Relaxed surfaces of Fe2CoP4As2 (P21/c)

Miller indices refer to the conventional cell with roughly a = 17.1 Å, b = 5.7 Å, c = 5.7 Å, beta = 119.8°. A slab's termination, or an adsorbate's site, needn't be the most stable one. Unless it was free, the lattice is the bulk crystal's, which may come from another functional.

A (100) slab (8 As, 4 Co, 8 Fe and 16 P atoms), relaxed in r2SCAN:
36
Lattice="5.7053 0 0 0 5.7219 0 0 0 27.4303" pbc="T T F"
As 4.917 2.506 7.23
As 3.641 5.367 7.23
Co 5.626 0.516 7.873
Co 2.932 3.377 7.873
As 2.054 1.303 7.996
As 0.799 4.164 7.996
P 4.938 1.228 9.78
P 3.62 4.089 9.78
Fe 2.855 1.972 10.164
Fe 5.703 4.833 10.164
P 0.74 2.729 10.557
P 2.113 5.59 10.557
P 3.588 2.743 12.126
P 4.97 5.603 12.126
Fe 2.852 0.635 12.531
Fe 0 3.496 12.531
P 0.746 1.391 12.932
P 2.106 4.252 12.932
P 3.599 1.406 14.499
P 4.959 4.267 14.499
Fe 0 2.162 14.9
Fe 2.853 5.023 14.9
P 0.735 0.054 15.305
P 2.117 2.915 15.305
P 3.593 0.067 16.874
P 4.965 2.928 16.874
Fe 0.002 0.825 17.266
Fe 2.85 3.686 17.266
P 2.085 1.568 17.65
P 0.767 4.429 17.65
As 4.906 1.494 19.435
As 3.652 4.355 19.435
Co 2.773 2.28 19.557
Co 0.08 5.141 19.557
As 2.064 0.291 20.2
As 0.789 3.152 20.2
